Relaxed surfaces of SnIr2BaO6 (Cmcm)

Miller indices refer to the conventional cell with roughly a = 9.3 Å, b = 5.5 Å, c = 12.3 Å. A slab's termination, or an adsorbate's site, needn't be the most stable one. Unless it was free, the lattice is the bulk crystal's, which may come from another functional.

A (001) slab (4 Ba, 8 Ir, 24 O and 4 Sn atoms), relaxed in r2SCAN:
40
Lattice="5.5657 0 0 0 9.3882 0 0 0 27.8809" pbc="T T F"
Ba 2.11 0 8.343
O 0.836 4.694 9.833
O 3.739 3.02 9.878
O 3.739 6.368 9.878
O 3.802 0 10.033
O 0.957 1.522 9.959
O 0.957 7.866 9.959
Sn 2.764 4.694 10.672
Ir 5.549 3.133 10.869
Ir 5.549 6.255 10.869
Ir 2.796 1.573 10.963
Ir 2.796 7.815 10.963
Sn 0.022 0 11.123
O 1.83 3.151 11.838
O 4.598 4.694 11.777
O 1.83 6.237 11.838
O 1.885 0 12.024
O 4.597 1.622 11.987
O 4.597 7.767 11.987
Ba 0.705 4.694 13.77
Ba 3.488 0 14.11
O 1.814 3.072 15.894
O 4.668 4.694 15.856
O 1.814 6.316 15.894
O 4.613 1.543 16.042
O 4.613 7.845 16.042
O 1.815 0 16.104
Sn 2.805 4.694 16.757
Ir 0.013 3.121 16.918
Ir 0.013 6.267 16.918
Ir 2.767 1.561 17.012
Ir 2.767 7.827 17.012
Sn 5.546 0 17.209
O 1.019 4.694 17.848
O 3.739 3.172 17.922
O 3.739 6.216 17.922
O 3.618 0 18.048
O 0.956 1.674 18.003
O 0.956 7.714 18.003
Ba 4.893 4.694 19.538

A (001) slab (2 Ba, 4 Ir, 12 O and 2 Sn atoms), relaxed in r2SCAN with the first 7 atoms held:
20
Lattice="5.457 0 0 -2.6187 4.7876 0 0 0 25.8641" pbc="T T F"
Ba 1.055 1.78 11.924
O 1.852 0.019 13.94
O -0.872 1.634 13.94
O 1.89 3.188 13.957
Sn 0 0 14.944
Ir 2.769 1.593 14.944
Ir 0.069 3.194 14.944
O 3.562 0.059 8.099
O 1.035 1.747 8.117
O -1.658 3.154 8.099
Sn 0.034 0.058 8.854
Ir 2.81 1.664 9.073
Ir 0.111 3.264 9.073
O 1.853 0.08 10.035
O -0.819 1.664 10.035
O 1.957 3.301 10.03
O 0.944 1.592 15.936
O 3.704 3.155 15.967
O 0.991 4.764 15.967
Ba 1.778 3 17.81
